Relaxed structures: Im-3m Ir3Ge7(100) on I41/amd Mg2NF(001)

1 cell of Ir3Ge7(100) on 4 of Mg2NF(001), with [001] along [100]; the film is strained by −4.2% and −4.2% in the plane and +4.0% along its normal. The learned potential PET-MAD placed the film on the substrate, for up to three pairs of terminations. DFT then relaxed up to 6 Å on each side of the interface, with the rest of the substrate held and the rest of the film rigid, and the same atoms of each slab alone.

The interface (32 F, 42 Ge, 18 Ir, 64 Mg and 32 N atoms), relaxed in r2SCAN+rVV10:
188
Lattice="8.3123 0 0 0 8.3123 0 0 0 48" pbc="T T F"
Mg 2.074 2.078 7.134
Mg 6.23 2.078 7.134
Mg 2.074 6.234 7.134
Mg 6.23 6.234 7.134
F 4.154 2.078 7.195
F 8.31 2.078 7.195
F 4.154 6.234 7.195
F 8.31 6.234 7.195
N 2.074 0 7.464
N 6.23 0 7.464
N 2.074 4.156 7.464
N 6.23 4.156 7.464
Mg 4.153 4.154 7.722
Mg 8.309 4.154 7.722
Mg 4.153 8.31 7.722
Mg 8.309 8.31 7.722
Mg 2.076 -0.001 9.561
Mg 6.232 -0.001 9.561
Mg 2.076 4.155 9.561
Mg 6.232 4.155 9.561
N 4.155 0 9.937
N 8.311 0 9.937
N 4.155 4.156 9.937
N 8.311 4.156 9.937
F 2.077 2.076 9.994
F 6.233 2.076 9.994
F 2.077 6.233 9.994
F 6.233 6.233 9.994
Mg 4.154 2.077 10.326
Mg 8.31 2.077 10.326
Mg 4.154 6.234 10.326
Mg 8.31 6.234 10.326
Mg 0 0 12.068
Mg 4.156 0 12.068
Mg 0 4.156 12.068
Mg 4.156 4.156 12.068
F 2.078 0 12.437
F 6.234 0 12.437
N 0 2.078 12.437
N 4.156 2.078 12.437
F 2.078 4.156 12.437
F 6.234 4.156 12.437
N 0 6.234 12.437
N 4.156 6.234 12.437
Mg 2.078 2.078 12.806
Mg 6.234 2.078 12.806
Mg 2.078 6.234 12.806
Mg 6.234 6.234 12.806
Mg 0 2.078 14.565
Mg 4.156 2.078 14.565
Mg 0 6.234 14.565
Mg 4.156 6.234 14.565
F 0 0 14.933
F 4.156 0 14.933
N 2.078 2.078 14.933
N 6.234 2.078 14.933
F 0 4.156 14.933
F 4.156 4.156 14.933
N 2.078 6.234 14.933
N 6.234 6.234 14.933
Mg 2.078 0 15.302
Mg 6.234 0 15.302
Mg 2.078 4.156 15.302
Mg 6.234 4.156 15.302
Mg 2.078 2.078 17.061
Mg 6.234 2.078 17.061
Mg 2.078 6.234 17.061
Mg 6.234 6.234 17.061
N 2.078 0 17.43
N 6.234 0 17.43
F 0 2.078 17.43
F 4.156 2.078 17.43
N 2.078 4.156 17.43
N 6.234 4.156 17.43
F 0 6.234 17.43
F 4.156 6.234 17.43
Mg 0 0 17.799
Mg 4.156 0 17.799
Mg 0 4.156 17.799
Mg 4.156 4.156 17.799
Mg 2.078 0 19.558
Mg 6.234 0 19.558
Mg 2.078 4.156 19.558
Mg 6.234 4.156 19.558
N 0 0 19.927
N 4.156 0 19.927
F 2.078 2.078 19.927
F 6.234 2.078 19.927
N 0 4.156 19.927
N 4.156 4.156 19.927
F 2.078 6.234 19.927
F 6.234 6.234 19.927
Mg 0 2.078 20.296
Mg 4.156 2.078 20.296
Mg 0 6.234 20.296
Mg 4.156 6.234 20.296
Mg 0.033 0.005 22.068
Mg 4.133 0.009 22.08
Mg 0.032 4.149 22.127
Mg 4.127 4.149 22.089
N 0.014 2.065 22.377
N 4.156 2.081 22.36
F 2.078 4.198 22.39
N 4.161 6.235 22.422
F 2.083 8.283 22.382
F 6.239 8.267 22.414
N -0.001 6.249 22.468
F 6.232 4.203 22.64
Mg 6.244 2.013 22.666
Mg 6.239 6.264 22.7
Mg 2.083 2.083 22.76
Mg 2.073 6.248 22.767
Mg 4.161 2.049 24.496
Mg 0.025 2.065 24.549
F 8.265 4.186 24.477
Mg 4.092 6.287 24.52
F 4.22 8.297 24.544
F 4.161 4.171 24.58
N 6.245 2.039 24.717
Mg 0.046 6.222 24.66
F 8.274 8.245 24.747
Mg 6.252 4.029 24.819
N 2.105 2.099 24.864
N 6.216 6.207 25.074
N 2.107 6.266 25.089
Mg 6.234 0.083 25.192
Mg 2.05 0.12 25.489
Mg 2.157 4.108 25.478
Ge 5.463 5.717 26.788
Ir 3.014 6.498 27.284
Ge 5.387 0.825 27.646
Ge 6.065 3.447 27.63
Ge 0.262 3.951 27.611
Ge 0.116 1.195 27.668
Ge 2.844 0.416 28.536
Ge 0.861 6.677 28.645
Ge 2.957 4.544 28.725
Ge 4.991 6.748 29.023
Ir 4.297 2.508 29.122
Ir 7.061 5.356 29.097
Ir 1.604 2.515 29.182
Ir 7.105 8.04 29.164
Ir 2.892 6.678 30.188
Ge 5.668 3.948 30.527
Ge 0.165 3.952 30.519
Ge 5.702 1.143 30.557
Ge 0.162 1.15 30.564
Ge 2.943 2.514 31.302
Ge 7.114 6.678 31.308
Ge 1.564 5.346 31.925
Ge 4.26 5.333 31.943
Ge 1.572 8.042 31.922
Ge 4.253 8.045 31.928
Ir 7.074 2.554 32.096
Ge 7.067 0.468 33.503
Ir 2.919 1.181 33.499
Ge 0.834 2.54 33.502
Ge 5.002 2.538 33.499
Ir 2.913 3.901 33.501
Ge 7.067 4.617 33.501
Ir 0.12 6.702 33.501
Ir 5.709 6.693 33.499
Ir 7.072 2.538 34.883
Ge 1.532 5.316 35.048
Ge 4.274 5.328 35.025
Ge 1.558 8.054 35.087
Ge 4.27 8.063 35.079
Ge 2.911 2.493 35.734
Ge 7.095 6.724 35.697
Ge 0.169 1.173 36.485
Ge 5.661 1.18 36.485
Ge 0.135 3.934 36.474
Ge 5.67 3.962 36.451
Ir 2.913 6.638 36.615
Ir 7.064 5.394 37.822
Ir 7.066 8.087 37.849
Ir 1.563 2.573 37.869
Ir 4.261 2.587 37.86
Ge 4.995 6.77 38.076
Ge 2.898 4.637 38.181
Ge 0.854 6.747 38.291
Ge 2.95 0.75 38.973
Ge 5.806 3.862 39.417
Ir 3.043 6.71 39.446
Ge 0.164 1.155 39.488
Ge 0.203 4.041 39.487
Ge 5.713 1.193 39.563
Ge 4.266 5.399 40.913

The strained slab of Im-3m Ir3Ge7(100) alone (42 Ge and 18 Ir atoms), relaxed in r2SCAN+rVV10:
60
Lattice="8.3123 0 0 0 8.3123 0 0 0 28" pbc="T T F"
Ge 1.446 5.21 6.87
Ge 0.172 1.099 7.934
Ge 5.545 4.137 7.984
Ir 2.822 6.701 8.012
Ge 5.681 1.148 8.052
Ge 8.175 3.686 8.13
Ge 2.922 0.727 8.519
Ge 2.929 4.608 9.292
Ge 4.986 6.719 9.309
Ge 0.853 6.753 9.409
Ir 1.592 2.542 9.598
Ir 4.287 2.565 9.582
Ir 7.075 8.064 9.616
Ir 7.106 5.372 9.654
Ir 2.945 6.629 10.823
Ge 0.174 1.153 10.989
Ge 5.67 1.153 10.997
Ge 5.718 3.914 11.003
Ge 0.211 3.953 11.031
Ge 2.943 2.47 11.735
Ge 7.073 6.707 11.798
Ge 4.314 5.303 12.445
Ge 1.587 8.048 12.418
Ge 4.28 8.028 12.433
Ge 1.594 5.33 12.483
Ir 7.104 2.53 12.584
Ge 7.092 0.461 14.004
Ir 2.944 1.173 14.001
Ge 0.86 2.533 14.004
Ge 5.027 2.53 14.001
Ir 2.938 3.893 14.003
Ge 7.093 4.609 14.003
Ir 0.146 6.695 14.002
Ir 5.734 6.686 14
Ir 7.097 2.531 15.384
Ge 4.3 5.321 15.526
Ge 1.558 5.309 15.55
Ge 1.584 8.047 15.588
Ge 4.295 8.056 15.581
Ge 2.937 2.485 16.235
Ge 7.12 6.717 16.199
Ge 0.194 1.165 16.987
Ge 5.687 1.173 16.987
Ge 0.161 3.927 16.976
Ge 5.695 3.955 16.952
Ir 2.939 6.631 17.117
Ir 7.09 5.387 18.324
Ir 1.589 2.566 18.371
Ir 4.287 2.579 18.361
Ir 7.092 8.08 18.351
Ge 5.02 6.763 18.578
Ge 2.924 4.63 18.683
Ge 0.88 6.74 18.792
Ge 2.975 0.742 19.474
Ge 5.832 3.855 19.919
Ir 3.069 6.703 19.948
Ge 0.19 1.148 19.989
Ge 0.228 4.034 19.989
Ge 5.739 1.186 20.064
Ge 4.292 5.392 21.415

The interface (32 F, 42 Ge, 18 Ir, 64 Mg and 32 N atoms), relaxed in r2SCAN+rVV10:
188
Lattice="8.3123 0 0 0 8.3123 0 0 0 46.08" pbc="T T F"
Mg 2.074 2.078 6.594
Mg 6.23 2.078 6.594
Mg 2.074 6.234 6.594
Mg 6.23 6.234 6.594
F 4.154 2.078 6.655
F 8.31 2.078 6.655
F 4.154 6.234 6.655
F 8.31 6.234 6.655
N 2.074 0 6.924
N 6.23 0 6.924
N 2.074 4.156 6.924
N 6.23 4.156 6.924
Mg 4.153 4.154 7.182
Mg 8.309 4.154 7.182
Mg 4.153 8.31 7.182
Mg 8.309 8.31 7.182
Mg 2.076 -0.001 9.021
Mg 6.232 -0.001 9.021
Mg 2.076 4.155 9.021
Mg 6.232 4.155 9.021
N 4.155 0 9.397
N 8.311 0 9.397
N 4.155 4.156 9.397
N 8.311 4.156 9.397
F 2.077 2.076 9.454
F 6.233 2.076 9.454
F 2.077 6.233 9.454
F 6.233 6.233 9.454
Mg 4.154 2.077 9.786
Mg 8.31 2.077 9.786
Mg 4.154 6.234 9.786
Mg 8.31 6.234 9.786
Mg 0 0 11.528
Mg 4.156 0 11.528
Mg 0 4.156 11.528
Mg 4.156 4.156 11.528
F 2.078 0 11.897
F 6.234 0 11.897
N 0 2.078 11.897
N 4.156 2.078 11.897
F 2.078 4.156 11.897
F 6.234 4.156 11.897
N 0 6.234 11.897
N 4.156 6.234 11.897
Mg 2.078 2.078 12.266
Mg 6.234 2.078 12.266
Mg 2.078 6.234 12.266
Mg 6.234 6.234 12.266
Mg 0 2.078 14.025
Mg 4.156 2.078 14.025
Mg 0 6.234 14.025
Mg 4.156 6.234 14.025
F 0 0 14.394
F 4.156 0 14.394
N 2.078 2.078 14.394
N 6.234 2.078 14.394
F 0 4.156 14.394
F 4.156 4.156 14.394
N 2.078 6.234 14.394
N 6.234 6.234 14.394
Mg 2.078 0 14.762
Mg 6.234 0 14.762
Mg 2.078 4.156 14.762
Mg 6.234 4.156 14.762
Mg 2.078 2.078 16.521
Mg 6.234 2.078 16.521
Mg 2.078 6.234 16.521
Mg 6.234 6.234 16.521
N 2.078 0 16.89
N 6.234 0 16.89
F 0 2.078 16.89
F 4.156 2.078 16.89
N 2.078 4.156 16.89
N 6.234 4.156 16.89
F 0 6.234 16.89
F 4.156 6.234 16.89
Mg 0 0 17.259
Mg 4.156 0 17.259
Mg 0 4.156 17.259
Mg 4.156 4.156 17.259
Mg 2.078 0 19.018
Mg 6.234 0 19.018
Mg 2.078 4.156 19.018
Mg 6.234 4.156 19.018
N 0 0 19.387
N 4.156 0 19.387
F 2.078 2.078 19.387
F 6.234 2.078 19.387
N 0 4.156 19.387
N 4.156 4.156 19.387
F 2.078 6.234 19.387
F 6.234 6.234 19.387
Mg 0 2.078 19.756
Mg 4.156 2.078 19.756
Mg 0 6.234 19.756
Mg 4.156 6.234 19.756
Mg 0.006 0.004 21.552
Mg 4.151 0.004 21.552
Mg 0.006 4.152 21.552
Mg 4.151 4.152 21.552
N 0.002 2.078 21.849
N 4.155 2.078 21.849
F 2.078 4.177 21.938
F 6.234 4.171 21.858
N 0.031 6.235 21.878
N 4.125 6.234 21.878
F 2.078 8.292 21.939
F 6.234 8.298 21.858
Mg 2.079 6.235 22.131
Mg 2.078 2.079 22.221
Mg 6.234 2.078 22.164
Mg 6.235 6.235 22.205
Mg 0.003 2.079 23.999
Mg 4.154 2.079 23.999
F 0.074 4.189 24.041
F 4.083 4.189 24.043
Mg 4.198 6.235 24.025
Mg 8.271 6.235 24.025
F 0.073 8.281 24.042
F 4.084 8.281 24.043
N 2.079 2.079 24.337
N 6.235 2.079 24.284
N 6.235 6.235 24.317
N 2.079 6.235 24.636
Mg 6.235 4.164 24.666
Mg 6.235 8.306 24.666
Mg 2.079 0.104 24.754
Mg 2.078 4.054 24.756
Ir 2.081 6.24 26.673
Ge 4.679 0.557 27.062
Ge 7.798 0.557 27.063
Ge 4.681 3.617 27.064
Ge 7.797 3.616 27.064
Ge 2.082 4.185 28.122
Ge 0.031 6.242 28.142
Ge 4.134 6.242 28.141
Ge 2.082 8.299 28.121
Ir 0.738 2.086 28.582
Ir 3.428 2.087 28.58
Ir 6.239 4.896 28.576
Ir 6.239 7.591 28.573
Ir 2.082 6.242 29.627
Ge 4.846 0.691 29.962
Ge 7.631 0.691 29.962
Ge 4.846 3.483 29.963
Ge 7.632 3.483 29.964
Ge 2.083 2.087 30.746
Ge 6.239 6.243 30.735
Ge 0.733 4.891 31.348
Ge 3.434 4.892 31.346
Ge 0.729 7.591 31.345
Ge 3.432 7.594 31.344
Ir 6.239 2.087 31.515
Ge 6.235 0.016 32.931
Ir 2.078 0.723 32.93
Ge 0.002 2.081 32.933
Ge 4.166 2.081 32.934
Ir 2.087 3.447 32.932
Ge 6.237 4.161 32.934
Ir 4.878 6.245 32.931
Ir 7.598 6.24 32.933
Ir 6.237 2.086 34.304
Ge 0.72 4.876 34.49
Ge 3.443 4.879 34.49
Ge 0.718 7.599 34.488
Ge 3.443 7.601 34.489
Ge 2.081 2.082 35.151
Ge 6.239 6.241 35.154
Ge 4.843 0.69 35.892
Ge 7.63 0.689 35.89
Ge 4.845 3.477 35.893
Ge 7.629 3.477 35.89
Ir 2.081 6.242 36.115
Ir 0.724 2.085 37.273
Ir 3.441 2.086 37.282
Ir 6.236 4.884 37.278
Ir 6.238 7.603 37.283
Ge 2.079 0.011 37.701
Ge 2.081 4.155 37.717
Ge 4.167 6.239 37.711
Ge 8.307 6.24 37.717
Ir 2.078 6.24 38.912
Ge 4.878 0.727 38.991
Ge 7.586 0.739 38.983
Ge 4.893 3.432 38.985
Ge 7.614 3.454 38.982
Ge 2.07 2.054 39.614
Ge 6.193 6.237 39.617

The strained slab of Im-3m Ir3Ge7(100) alone (42 Ge and 18 Ir atoms), relaxed in r2SCAN+rVV10:
60
Lattice="8.3123 0 0 0 8.3123 0 0 0 25.92" pbc="T T F"
Ge 4.621 0.469 6.641
Ge 7.86 0.473 6.639
Ge 4.624 3.709 6.642
Ge 7.859 3.707 6.638
Ir 2.089 6.246 6.603
Ge 2.084 0.024 7.875
Ge 2.085 4.157 7.875
Ge 4.176 6.246 7.877
Ge 8.309 6.247 7.873
Ir 0.725 2.09 8.215
Ir 3.447 2.091 8.217
Ir 6.243 4.886 8.216
Ir 6.242 7.608 8.216
Ir 2.087 6.246 9.361
Ge 4.855 0.703 9.604
Ge 7.631 0.702 9.603
Ge 4.855 3.479 9.604
Ge 7.632 3.48 9.604
Ge 2.088 2.092 10.391
Ge 6.244 6.247 10.391
Ge 0.723 4.88 11.035
Ge 3.454 4.882 11.033
Ge 0.719 7.61 11.032
Ge 3.451 7.613 11.031
Ir 6.243 2.092 11.181
Ge 6.24 0.021 12.604
Ir 2.083 0.728 12.603
Ge 0.006 2.086 12.606
Ge 4.17 2.086 12.607
Ir 2.092 3.452 12.605
Ge 6.242 4.166 12.607
Ir 7.603 6.245 12.606
Ir 4.883 6.25 12.604
Ir 6.242 2.091 13.977
Ge 0.725 4.881 14.163
Ge 3.448 4.884 14.163
Ge 0.723 7.604 14.161
Ge 3.448 7.606 14.162
Ge 2.086 2.087 14.824
Ge 6.244 6.246 14.827
Ge 4.848 0.695 15.565
Ge 7.635 0.694 15.563
Ge 4.849 3.482 15.566
Ge 7.633 3.482 15.563
Ir 2.085 6.247 15.788
Ir 0.728 2.09 16.946
Ir 3.446 2.091 16.955
Ir 6.241 4.889 16.951
Ir 6.243 7.608 16.956
Ge 2.083 0.016 17.374
Ge 2.086 4.16 17.39
Ge -0.001 6.245 17.39
Ge 4.172 6.245 17.383
Ir 2.083 6.245 18.585
Ge 4.882 0.732 18.664
Ge 7.591 0.744 18.656
Ge 4.898 3.437 18.658
Ge 7.618 3.459 18.655
Ge 2.075 2.059 19.286
Ge 6.198 6.242 19.29

The interface (32 F, 42 Ge, 18 Ir, 64 Mg and 32 N atoms), relaxed in r2SCAN+rVV10:
188
Lattice="8.3123 0 0 0 8.3123 0 0 0 46.08" pbc="T T F"
Mg 2.074 2.078 6.529
Mg 6.23 2.078 6.529
Mg 2.074 6.234 6.529
Mg 6.23 6.234 6.529
F 4.154 2.078 6.59
F 8.31 2.078 6.59
F 4.154 6.234 6.59
F 8.31 6.234 6.59
N 2.074 0 6.859
N 6.23 0 6.859
N 2.074 4.156 6.859
N 6.23 4.156 6.859
Mg 4.153 4.154 7.117
Mg 8.309 4.154 7.117
Mg 4.153 8.31 7.117
Mg 8.309 8.31 7.117
Mg 2.076 -0.001 8.956
Mg 6.232 -0.001 8.956
Mg 2.076 4.155 8.956
Mg 6.232 4.155 8.956
N 4.155 0 9.332
N 8.311 0 9.332
N 4.155 4.156 9.332
N 8.311 4.156 9.332
F 2.077 2.076 9.388
F 6.233 2.076 9.388
F 2.077 6.233 9.388
F 6.233 6.233 9.388
Mg 4.154 2.077 9.721
Mg 8.31 2.077 9.721
Mg 4.154 6.234 9.721
Mg 8.31 6.234 9.721
Mg 0 0 11.463
Mg 4.156 0 11.463
Mg 0 4.156 11.463
Mg 4.156 4.156 11.463
F 2.078 0 11.832
F 6.234 0 11.832
N 0 2.078 11.832
N 4.156 2.078 11.832
F 2.078 4.156 11.832
F 6.234 4.156 11.832
N 0 6.234 11.832
N 4.156 6.234 11.832
Mg 2.078 2.078 12.2
Mg 6.234 2.078 12.2
Mg 2.078 6.234 12.2
Mg 6.234 6.234 12.2
Mg 0 2.078 13.96
Mg 4.156 2.078 13.96
Mg 0 6.234 13.96
Mg 4.156 6.234 13.96
F 0 0 14.328
F 4.156 0 14.328
N 2.078 2.078 14.328
N 6.234 2.078 14.328
F 0 4.156 14.328
F 4.156 4.156 14.328
N 2.078 6.234 14.328
N 6.234 6.234 14.328
Mg 2.078 0 14.697
Mg 6.234 0 14.697
Mg 2.078 4.156 14.697
Mg 6.234 4.156 14.697
Mg 2.078 2.078 16.456
Mg 6.234 2.078 16.456
Mg 2.078 6.234 16.456
Mg 6.234 6.234 16.456
N 2.078 0 16.825
N 6.234 0 16.825
F 0 2.078 16.825
F 4.156 2.078 16.825
N 2.078 4.156 16.825
N 6.234 4.156 16.825
F 0 6.234 16.825
F 4.156 6.234 16.825
Mg 0 0 17.194
Mg 4.156 0 17.194
Mg 0 4.156 17.194
Mg 4.156 4.156 17.194
Mg 2.078 0 18.953
Mg 6.234 0 18.953
Mg 2.078 4.156 18.953
Mg 6.234 4.156 18.953
N 0 0 19.322
N 4.156 0 19.322
F 2.078 2.078 19.322
F 6.234 2.078 19.322
N 0 4.156 19.322
N 4.156 4.156 19.322
F 2.078 6.234 19.322
F 6.234 6.234 19.322
Mg 0 2.078 19.69
Mg 4.156 2.078 19.69
Mg 0 6.234 19.69
Mg 4.156 6.234 19.69
Mg 4.173 4.164 21.433
Mg 8.309 4.164 21.465
Mg 0.004 8.306 21.462
Mg 4.163 8.303 21.484
F 6.234 0.018 21.691
F 2.082 4.133 21.742
F 6.244 4.14 21.741
N 0.044 2.072 21.832
N 4.143 2.091 21.828
N 0.007 6.243 21.796
N 4.151 6.223 21.807
F 2.093 0.031 22.113
Mg 2.093 2.129 22.146
Mg 6.254 2.068 22.139
Mg 2.082 6.15 22.179
Mg 6.229 6.248 22.158
Mg 4.235 2.109 23.953
Mg 8.281 2.104 23.979
Mg 4.158 6.196 24.012
Mg 8.291 6.237 23.955
F 4.153 0.008 24.199
N 6.249 2.067 24.232
F 0.047 4.146 24.166
N 2.065 6.232 24.248
F 0.039 0.034 24.29
N 6.233 6.25 24.251
Mg 2.098 8.199 24.346
N 2.131 1.994 24.429
F 4.129 4.128 24.461
Mg 6.21 4.199 24.679
Mg 6.23 8.301 24.751
Mg 1.952 4.466 25.126
Ge 2.333 2.018 26.276
Ge 7.037 2.985 26.881
Ir 1.221 3.549 27.619
Ge 7.007 6.198 27.649
Ge 3.941 6.302 27.646
Ge 6.728 0.627 27.659
Ge 4.13 0.756 27.711
Ge 1.315 5.758 28.716
Ge 3.359 3.663 28.905
Ge 1.261 1.544 29.058
Ir 5.456 2.312 29.225
Ge 7.538 3.724 29.245
Ir 5.427 5.033 29.274
Ir 2.643 7.815 29.275
Ir 8.247 7.798 29.277
Ir 1.317 3.663 30.483
Ge 4.06 0.919 30.673
Ge 6.852 0.915 30.679
Ge 6.83 6.436 30.682
Ge 4.075 6.455 30.679
Ge 5.441 3.654 31.444
Ge 1.308 7.785 31.452
Ge 2.672 2.307 32.112
Ge 8.255 2.296 32.128
Ge 2.673 5.04 32.086
Ge 8.256 5.043 32.108
Ir 5.461 7.835 32.264
Ir 1.312 0.876 33.667
Ge 5.462 1.59 33.669
Ir 4.103 3.675 33.666
Ir 6.823 3.669 33.668
Ge 5.46 5.758 33.666
Ir 1.303 6.465 33.665
Ge 3.391 7.823 33.669
Ge 7.539 7.823 33.668
Ir 5.463 7.827 35.047
Ge 2.663 2.312 35.245
Ge 8.264 2.31 35.244
Ge 2.662 5.023 35.243
Ge 8.261 5.023 35.242
Ge 5.463 3.67 35.865
Ge 1.303 7.822 35.862
Ge 4.073 0.903 36.633
Ge 6.851 0.904 36.631
Ge 4.07 6.434 36.629
Ge 6.854 6.434 36.629
Ir 1.306 3.671 36.876
Ir 5.46 2.329 37.991
Ir 5.462 5.016 37.99
Ir 2.646 7.825 37.987
Ir 8.274 7.826 37.986
Ge 1.304 1.562 38.492
Ge 3.413 3.671 38.494
Ge 7.512 3.671 38.484
Ge 1.302 5.776 38.489
Ge 4.037 0.935 39.623
Ge 6.9 0.949 39.627
Ir 1.303 3.667 39.643
Ge 4.03 6.398 39.622
Ge 6.884 6.405 39.623

The strained slab of Im-3m Ir3Ge7(100) alone (42 Ge and 18 Ir atoms), relaxed in r2SCAN+rVV10:
60
Lattice="8.3123 0 0 0 8.3123 0 0 0 26.88" pbc="T T F"
Ge 3.285 2.705 6.869
Ge 7.69 2.707 6.87
Ir 1.333 3.486 8.011
Ge 4.219 0.7 8.201
Ge 6.758 0.7 8.201
Ge 3.945 6.245 8.173
Ge 7.03 6.247 8.174
Ge 1.332 5.705 9.31
Ge 1.332 1.531 9.413
Ge 3.43 3.639 9.471
Ge 7.547 3.639 9.471
Ir 5.489 2.291 9.785
Ir 5.488 5.01 9.754
Ir 2.675 7.797 9.777
Ir 8.303 7.796 9.778
Ir 1.332 3.65 10.87
Ge 4.076 0.891 11.173
Ge 6.903 0.891 11.173
Ge 4.104 6.417 11.153
Ge 6.873 6.416 11.153
Ge 5.489 3.649 11.94
Ge 1.333 7.785 11.934
Ge 2.684 2.295 12.579
Ge 8.297 2.293 12.581
Ge 2.688 5.012 12.559
Ge 8.287 5.01 12.561
Ir 5.489 7.811 12.722
Ir 1.338 0.852 14.138
Ge 5.488 1.565 14.139
Ir 6.849 3.644 14.138
Ir 4.129 3.65 14.136
Ge 5.486 5.733 14.136
Ir 1.329 6.44 14.135
Ge 3.416 7.798 14.14
Ge 7.565 7.798 14.138
Ir 5.488 7.803 15.517
Ge 2.689 2.288 15.715
Ge 8.289 2.286 15.714
Ge 2.688 4.999 15.713
Ge 8.286 4.998 15.712
Ge 5.488 3.645 16.335
Ge 1.329 7.797 16.332
Ge 4.098 0.878 17.104
Ge 6.877 0.88 17.101
Ge 4.096 6.41 17.099
Ge 6.879 6.41 17.099
Ir 1.332 3.647 17.346
Ir 5.486 2.305 18.461
Ir 5.487 4.992 18.461
Ir 2.672 7.801 18.458
Ir 8.3 7.802 18.456
Ge 1.33 1.537 18.962
Ge 3.439 3.647 18.964
Ge 7.538 3.647 18.954
Ge 1.328 5.751 18.959
Ge 4.062 0.91 20.094
Ge 6.926 0.924 20.097
Ir 1.329 3.642 20.113
Ge 4.056 6.373 20.093
Ge 6.909 6.38 20.093
